Relaxed structures: Pbcn W2C(010) on Fm-3m CoSi2(110)

4 cells of W2C(010) on 5 of CoSi2(110), with [001] along [001]; the film is strained by +2.2% and −0.3% in the plane and −0.9% along its normal. The learned potential PET-MAD placed the film on the substrate, for up to three pairs of terminations. DFT then relaxed up to 6 Å on each side of the interface, with the rest of the substrate held and the rest of the film rigid, and the same atoms of each slab alone.

The interface (32 C, 35 Co, 70 Si and 64 W atoms), relaxed in r2SCAN+rVV10:
201
Lattice="0 5.3079 0 -18.7664 0 0 0 0 38.4" pbc="T T F"
Co -15.018 0.003 7.345
Co -11.264 0.003 7.345
Co -7.511 0.003 7.345
Co -3.758 0.003 7.345
Co -0.004 0.003 7.345
Si -16.892 1.279 7.415
Si -13.139 1.279 7.415
Si -9.386 1.279 7.415
Si -5.633 1.279 7.415
Si -1.879 1.279 7.415
Si -16.893 4.032 7.409
Si -13.14 4.032 7.409
Si -9.386 4.032 7.409
Si -5.633 4.032 7.409
Si -1.88 4.032 7.409
Si -15.013 1.322 9.188
Si -11.26 1.322 9.188
Si -7.506 1.322 9.188
Si -3.753 1.322 9.188
Si 0 1.322 9.188
Co -16.89 2.656 9.215
Co -13.137 2.656 9.215
Co -9.384 2.656 9.215
Co -5.631 2.656 9.215
Co -1.877 2.656 9.215
Si -15.013 3.993 9.189
Si -11.26 3.993 9.189
Si -7.507 3.993 9.189
Si -3.753 3.993 9.189
Si 0 3.993 9.189
Co -15.015 0.001 11.056
Co -11.262 0.001 11.056
Co -7.508 0.001 11.056
Co -3.755 0.001 11.056
Co -0.002 0.001 11.056
Si -16.89 1.327 11.089
Si -13.137 1.327 11.089
Si -9.384 1.327 11.089
Si -5.63 1.327 11.089
Si -1.877 1.327 11.089
Si -16.89 3.986 11.09
Si -13.137 3.986 11.09
Si -9.383 3.986 11.09
Si -5.63 3.986 11.09
Si -1.877 3.986 11.09
Si -15.013 1.327 12.94
Si -11.26 1.327 12.94
Si -7.506 1.327 12.94
Si -3.753 1.327 12.94
Si 0 1.327 12.94
Co -16.89 2.654 12.94
Co -13.136 2.654 12.94
Co -9.383 2.654 12.94
Co -5.63 2.654 12.94
Co -1.877 2.654 12.94
Si -15.013 3.981 12.94
Si -11.26 3.981 12.94
Si -7.506 3.981 12.94
Si -3.753 3.981 12.94
Si 0 3.981 12.94
Co -7.524 0.028 14.832
Co -3.767 0.005 14.788
Si -16.875 1.302 14.804
Si -13.141 1.344 14.824
Si -5.64 1.348 14.828
Si -1.86 1.288 14.775
Si -9.389 1.37 14.836
Si -16.867 3.957 14.831
Si -13.127 3.974 14.826
Si -9.386 3.985 14.827
Si -5.648 3.998 14.814
Si -1.872 3.978 14.796
Co -18.743 5.283 14.798
Co -14.995 5.293 14.827
Co -11.256 0.018 14.87
Si -3.754 1.355 16.611
Co -1.843 2.599 16.631
Si -18.746 3.902 16.635
Si -3.713 3.947 16.605
Si -18.748 1.245 16.686
Si -15.003 1.285 16.694
Si -11.267 1.321 16.733
Si -7.509 1.361 16.694
Co -16.875 2.592 16.693
Co -13.141 2.667 16.737
Co -5.622 2.709 16.727
Si -15.025 3.988 16.718
Si -7.501 4.059 16.715
Co -9.401 2.709 16.783
Si -11.267 4.059 16.768
Co -3.689 0.008 18.419
Si -16.953 1.221 18.521
Si -5.617 1.333 18.484
Si -1.828 1.271 18.47
Si -1.938 3.874 18.504
Si -5.676 4.061 18.545
Co -14.956 0.009 18.649
Si -13.061 1.427 18.562
Si -9.475 1.472 18.568
Si -16.817 3.879 18.565
Si -13.043 3.928 18.589
Si -9.329 4.049 18.564
Co -0.033 5.125 18.55
Co -7.553 0.137 18.659
Co -11.264 5.286 18.991
C -15.083 4.035 20.34
C -10.299 3.982 20.347
C -0.885 4.1 20.321
C -5.605 3.894 20.476
W -4.359 0.243 20.629
W -6.795 2.212 20.607
W -11.562 2.326 20.582
W -13.691 0.309 20.719
W -9.045 0.308 20.705
W -18.383 0.462 20.742
W -16.242 2.339 20.672
W -2.166 2.46 20.685
C -14.97 1.339 21.969
C -10.326 1.338 21.969
C -5.621 1.293 21.961
C -0.943 1.413 21.972
W -13.778 3.098 21.965
W -9.104 3.072 22.002
W -4.387 3.05 22.038
W -18.478 3.178 21.965
W -6.804 4.808 22.018
W -16.178 4.897 22.037
W -11.486 4.864 21.976
W -2.123 4.941 22.024
W -16.113 2.229 23.55
W -11.436 2.238 23.523
W -6.749 2.211 23.548
C -17.342 3.997 23.537
C -12.649 3.989 23.522
C -7.972 3.966 23.54
C -3.254 4 23.549
W -13.866 0.429 23.598
W -9.187 0.428 23.572
W -4.483 0.437 23.561
W -18.57 0.465 23.59
W -2.032 2.242 23.589
C -17.332 1.346 25.016
C -12.634 1.342 25.01
C -7.95 1.328 25.015
C -3.269 1.339 25.018
W -18.545 3.11 25.012
W -13.863 3.093 25.002
W -9.186 3.074 25
W -4.477 3.093 25.019
W -16.124 4.893 25.019
W -11.427 4.884 25.008
W -6.743 4.872 25.002
W -2.05 4.896 25.022
W -18.469 0.443 26.568
W -13.777 0.443 26.568
W -9.085 0.443 26.568
W -4.394 0.443 26.568
W -16.209 2.231 26.566
W -11.517 2.231 26.566
W -6.825 2.231 26.566
W -2.134 2.231 26.566
C -14.993 3.991 26.558
C -10.302 3.991 26.558
C -5.61 3.991 26.558
C -0.919 3.991 26.558
C -14.993 1.336 28.03
C -10.302 1.336 28.03
C -5.61 1.336 28.03
C -0.918 1.336 28.03
W -18.469 3.111 28.012
W -13.777 3.111 28.012
W -9.086 3.111 28.012
W -4.394 3.111 28.012
W -16.212 4.87 28.011
W -11.521 4.87 28.011
W -6.829 4.87 28.011
W -2.138 4.87 28.011
W -18.618 0.415 29.618
W -13.926 0.415 29.618
W -9.235 0.415 29.618
W -4.543 0.415 29.618
W -16.065 2.255 29.615
W -11.373 2.255 29.615
W -6.681 2.255 29.615
W -1.99 2.255 29.615
C -17.341 3.989 29.588
C -12.649 3.989 29.588
C -7.958 3.989 29.588
C -3.266 3.989 29.588
W -18.576 2.927 30.812
W -13.884 2.927 30.812
W -9.193 2.927 30.812
W -4.501 2.927 30.812
W -16.111 5.052 30.814
W -11.419 5.052 30.814
W -6.728 5.052 30.814
W -2.036 5.052 30.814
C -17.337 1.339 31.136
C -12.646 1.339 31.136
C -7.954 1.339 31.136
C -3.263 1.339 31.136

The strained slab of Pbcn W2C(010) alone (32 C and 64 W atoms), relaxed in r2SCAN+rVV10:
96
Lattice="0 5.3079 0 -18.7664 0 0 0 0 24" pbc="T T F"
C -10.26 4.05 6.652
C -0.877 4.05 6.652
C -14.952 4.05 6.652
C -5.569 4.05 6.652
W -18.392 0.333 6.971
W -13.701 0.333 6.971
W -9.009 0.333 6.971
W -4.317 0.333 6.971
W -16.202 2.459 6.971
W -11.511 2.459 6.971
W -6.819 2.459 6.971
W -2.128 2.459 6.971
C -14.952 1.396 8.154
C -10.26 1.396 8.154
C -5.568 1.396 8.154
C -0.877 1.396 8.154
W -18.378 3.138 8.158
W -13.686 3.138 8.158
W -8.995 3.138 8.158
W -4.303 3.138 8.158
W -16.217 4.961 8.158
W -11.525 4.962 8.158
W -6.834 4.961 8.158
W -2.142 4.961 8.158
C -17.297 4.05 9.728
C -12.606 4.05 9.728
C -7.914 4.05 9.728
C -3.223 4.05 9.728
W -18.537 0.542 9.769
W -13.845 0.542 9.769
W -9.154 0.542 9.769
W -4.462 0.542 9.769
W -16.058 2.251 9.77
W -11.366 2.251 9.77
W -6.675 2.251 9.77
W -1.983 2.251 9.77
C -17.297 1.396 11.225
C -12.606 1.396 11.225
C -7.914 1.396 11.225
C -3.223 1.396 11.225
W -18.501 3.167 11.226
W -13.809 3.167 11.226
W -9.118 3.167 11.226
W -4.426 3.167 11.226
W -16.094 4.933 11.226
W -11.403 4.933 11.226
W -6.711 4.933 11.226
W -2.019 4.933 11.226
W -18.427 0.502 12.777
W -13.735 0.502 12.777
W -9.044 0.502 12.777
W -4.352 0.502 12.777
W -16.167 2.291 12.775
W -11.475 2.291 12.775
W -6.784 2.291 12.775
W -2.092 2.291 12.775
C -14.952 4.051 12.766
C -10.26 4.051 12.766
C -5.568 4.051 12.766
C -0.877 4.051 12.766
C -14.951 1.395 14.238
C -10.26 1.395 14.238
C -5.568 1.395 14.238
C -0.877 1.395 14.238
W -18.427 3.17 14.22
W -13.736 3.17 14.22
W -9.044 3.17 14.22
W -4.352 3.17 14.22
W -16.171 4.929 14.219
W -11.479 4.929 14.219
W -6.787 4.929 14.219
W -2.096 4.929 14.219
W -18.576 0.474 15.826
W -13.885 0.474 15.826
W -9.193 0.474 15.826
W -4.501 0.474 15.826
W -16.023 2.314 15.824
W -11.331 2.314 15.824
W -6.64 2.314 15.824
W -1.948 2.314 15.824
C -17.299 4.048 15.797
C -12.608 4.048 15.797
C -7.916 4.048 15.797
C -3.224 4.048 15.797
W -18.534 2.986 17.021
W -13.843 2.986 17.021
W -9.151 2.986 17.021
W -4.459 2.986 17.021
W -16.069 5.111 17.022
W -11.377 5.111 17.022
W -6.686 5.111 17.022
W -1.994 5.111 17.022
C -17.296 1.399 17.344
C -12.604 1.399 17.344
C -7.912 1.399 17.344
C -3.221 1.399 17.344

The interface (32 C, 35 Co, 70 Si and 64 W atoms), relaxed in r2SCAN+rVV10:
201
Lattice="0 5.3079 0 -18.7664 0 0 0 0 38.4" pbc="T T F"
Co -15.018 0.003 7.319
Co -11.264 0.003 7.319
Co -7.511 0.003 7.319
Co -3.758 0.003 7.319
Co -0.004 0.003 7.319
Si -16.892 1.279 7.387
Si -13.139 1.279 7.387
Si -9.386 1.279 7.387
Si -5.633 1.279 7.387
Si -1.879 1.279 7.387
Si -16.893 4.032 7.382
Si -13.14 4.032 7.382
Si -9.386 4.032 7.382
Si -5.633 4.032 7.382
Si -1.88 4.032 7.382
Si -15.013 1.322 9.162
Si -11.26 1.322 9.162
Si -7.506 1.322 9.162
Si -3.753 1.322 9.162
Si 0 1.322 9.162
Co -16.89 2.656 9.188
Co -13.137 2.656 9.188
Co -9.384 2.656 9.188
Co -5.631 2.656 9.188
Co -1.877 2.656 9.188
Si -15.013 3.993 9.162
Si -11.26 3.993 9.162
Si -7.507 3.993 9.162
Si -3.753 3.993 9.162
Si 0 3.993 9.162
Co -15.015 0.001 11.029
Co -11.262 0.001 11.029
Co -7.508 0.001 11.029
Co -3.755 0.001 11.029
Co -0.002 0.001 11.029
Si -16.89 1.327 11.062
Si -13.137 1.327 11.062
Si -9.384 1.327 11.062
Si -5.63 1.327 11.062
Si -1.877 1.327 11.062
Si -16.89 3.986 11.063
Si -13.137 3.986 11.063
Si -9.383 3.986 11.063
Si -5.63 3.986 11.063
Si -1.877 3.986 11.063
Si -15.013 1.327 12.913
Si -11.26 1.327 12.913
Si -7.506 1.327 12.913
Si -3.753 1.327 12.913
Si 0 1.327 12.913
Co -16.89 2.654 12.913
Co -13.136 2.654 12.913
Co -9.383 2.654 12.913
Co -5.63 2.654 12.913
Co -1.877 2.654 12.913
Si -15.013 3.981 12.913
Si -11.26 3.981 12.913
Si -7.506 3.981 12.913
Si -3.753 3.981 12.913
Si 0 3.981 12.913
Co -14.999 0.04 14.759
Co -11.246 0.02 14.797
Si -16.898 1.345 14.781
Si -9.374 1.332 14.8
Si -5.633 1.311 14.795
Si -1.897 1.303 14.79
Si -13.111 1.364 14.805
Si -5.64 3.931 14.808
Si -16.874 4.023 14.75
Si -13.129 4.022 14.768
Si -9.393 3.964 14.798
Si -1.887 3.954 14.804
Co -7.507 5.284 14.84
Co -3.771 5.271 14.809
Co -0.014 5.302 14.777
Si -18.727 1.354 16.614
Si -14.995 1.448 16.554
Co -16.858 2.732 16.634
Si -0.012 3.953 16.6
Si -7.526 1.233 16.746
Si -3.756 1.234 16.699
Si -11.29 1.329 16.693
Co -9.397 2.635 16.713
Co -5.654 2.574 16.74
Co -1.88 2.585 16.701
Co -13.135 2.752 16.671
Si -3.771 3.937 16.669
Si -11.245 4.03 16.656
Si -7.525 3.973 16.698
Si -14.996 4.113 16.655
Si -1.872 3.988 18.409
Co -18.704 5.276 18.437
Co -15.019 0.314 18.485
Si -1.913 1.237 18.542
Si -17.002 1.467 18.539
Si -5.731 3.821 18.498
Si -16.772 4.114 18.454
Si -13.24 4.165 18.494
Si -5.609 1.249 18.558
Si -9.299 1.345 18.564
Si -13.043 1.488 18.568
Si -9.314 3.845 18.56
Co -11.238 5.287 18.595
Co -3.826 5.169 18.652
Co -7.533 5.296 18.936
C -15.839 1.228 20.299
C -6.531 1.305 20.346
C -11.275 1.262 20.365
C -1.84 1.378 20.481
W -12.273 3.035 20.549
W -7.649 3.021 20.523
W -16.945 2.95 20.644
W -2.88 3.14 20.584
W -14.851 4.745 20.648
W -0.781 4.924 20.604
W -10.07 4.906 20.677
W -5.418 4.892 20.651
W -7.691 0.386 21.977
W -2.995 0.422 22.048
W -14.713 2.122 22.005
W -10.041 2.173 22.025
W -5.375 2.214 22.045
C -13.514 3.89 22.015
C -8.823 3.902 22.032
C -4.158 3.947 22.034
C -18.257 3.97 21.965
W -17.024 0.365 22.057
W -12.35 0.359 22.081
W -0.681 2.241 22.077
C -18.23 1.299 23.521
C -13.548 1.268 23.533
C -8.847 1.28 23.513
C -4.172 1.306 23.527
W -17.048 3.044 23.537
W -12.336 2.997 23.509
W -7.629 2.998 23.482
W -2.955 3.042 23.513
W -14.747 4.833 23.52
W -10.048 4.836 23.543
W -5.37 4.871 23.538
W -0.653 4.865 23.549
W -17.078 0.384 25.034
W -12.385 0.383 25.043
W -7.696 0.389 25.037
W -3.004 0.399 25.04
W -14.703 2.185 25.034
W -9.999 2.188 25.038
W -5.319 2.197 25.036
W -0.618 2.205 25.041
C -15.887 3.941 25.069
C -11.204 3.931 25.065
C -6.523 3.939 25.06
C -1.821 3.949 25.068
C -15.889 1.29 26.521
C -11.197 1.29 26.521
C -6.506 1.29 26.521
C -1.814 1.29 26.521
W -17.097 3.04 26.539
W -12.405 3.04 26.539
W -7.714 3.04 26.539
W -3.022 3.04 26.539
W -14.681 4.846 26.54
W -9.99 4.846 26.54
W -5.298 4.846 26.54
W -0.607 4.846 26.54
W -14.745 2.188 28.05
W -10.054 2.188 28.05
W -5.362 2.188 28.05
W -0.67 2.188 28.05
C -18.236 3.945 28.049
C -13.544 3.945 28.049
C -8.852 3.945 28.049
C -4.161 3.945 28.049
W -17.033 0.393 28.051
W -12.341 0.393 28.051
W -7.65 0.393 28.051
W -2.958 0.393 28.051
C -18.237 1.288 29.57
C -13.545 1.288 29.57
C -8.853 1.288 29.57
C -4.162 1.288 29.57
W -17.058 3.029 29.553
W -12.367 3.029 29.553
W -7.675 3.029 29.553
W -2.983 3.029 29.553
W -14.721 4.852 29.557
W -10.029 4.852 29.557
W -5.338 4.852 29.557
W -0.646 4.852 29.557
W -16.858 0.359 30.887
W -12.167 0.359 30.887
W -7.475 0.359 30.887
W -2.784 0.359 30.887
W -14.925 2.213 30.887
W -10.233 2.213 30.887
W -5.542 2.213 30.887
W -0.85 2.213 30.887
C -15.89 3.942 31.163
C -11.198 3.942 31.163
C -6.507 3.942 31.163
C -1.815 3.942 31.163

The strained slab of Pbcn W2C(010) alone (32 C and 64 W atoms), relaxed in r2SCAN+rVV10:
96
Lattice="0 5.3079 0 -18.7664 0 0 0 0 24" pbc="T T F"
C -15.899 1.278 6.589
C -11.208 1.278 6.589
C -6.516 1.278 6.59
C -1.825 1.278 6.59
W -16.82 3.038 6.853
W -12.128 3.038 6.853
W -7.437 3.038 6.853
W -2.745 3.038 6.853
W -14.978 4.826 6.853
W -10.286 4.826 6.853
W -5.595 4.826 6.853
W -0.903 4.826 6.853
C -18.245 3.933 8.157
C -13.553 3.932 8.157
C -8.862 3.932 8.157
C -4.17 3.932 8.157
W -17.021 0.343 8.271
W -12.329 0.343 8.271
W -7.638 0.343 8.271
W -2.946 0.343 8.272
W -14.776 2.213 8.27
W -10.085 2.213 8.27
W -5.393 2.213 8.27
W -0.701 2.213 8.27
C -18.245 1.278 9.722
C -13.553 1.278 9.722
C -8.862 1.278 9.722
C -4.17 1.278 9.722
W -17.05 3.027 9.721
W -12.359 3.027 9.721
W -7.667 3.027 9.721
W -2.976 3.027 9.721
W -14.748 4.838 9.721
W -10.056 4.838 9.721
W -5.364 4.838 9.721
W -0.673 4.838 9.721
W -17.097 0.371 11.248
W -12.405 0.371 11.248
W -7.713 0.371 11.248
W -3.022 0.371 11.248
W -14.701 2.186 11.248
W -10.009 2.186 11.248
W -5.317 2.186 11.248
W -0.626 2.186 11.248
C -15.899 3.932 11.266
C -11.207 3.932 11.266
C -6.516 3.932 11.266
C -1.824 3.932 11.266
C -15.899 1.279 12.727
C -11.207 1.279 12.727
C -6.515 1.279 12.727
C -1.824 1.279 12.727
W -17.107 3.029 12.745
W -12.415 3.029 12.745
W -7.724 3.029 12.745
W -3.032 3.029 12.745
W -14.691 4.835 12.746
W -10 4.835 12.746
W -5.308 4.835 12.746
W -0.616 4.835 12.746
W -17.043 0.381 14.257
W -12.351 0.381 14.257
W -7.659 0.381 14.257
W -2.968 0.381 14.257
W -14.755 2.177 14.256
W -10.063 2.177 14.256
W -5.372 2.177 14.256
W -0.68 2.177 14.256
C -18.245 3.934 14.255
C -13.554 3.934 14.255
C -8.862 3.934 14.255
C -4.171 3.934 14.255
C -18.246 1.277 15.776
C -13.555 1.277 15.776
C -8.863 1.277 15.776
C -4.172 1.277 15.776
W -17.068 3.018 15.759
W -12.377 3.018 15.759
W -7.685 3.018 15.759
W -2.993 3.018 15.759
W -14.73 4.841 15.763
W -10.039 4.841 15.763
W -5.347 4.841 15.763
W -0.656 4.841 15.763
W -16.868 0.348 17.093
W -12.177 0.348 17.093
W -7.485 0.348 17.093
W -2.793 0.348 17.093
W -14.935 2.202 17.093
W -10.243 2.202 17.093
W -5.551 2.202 17.093
W -0.86 2.202 17.093
C -15.9 3.93 17.369
C -11.208 3.93 17.369
C -6.516 3.93 17.369
C -1.825 3.93 17.369
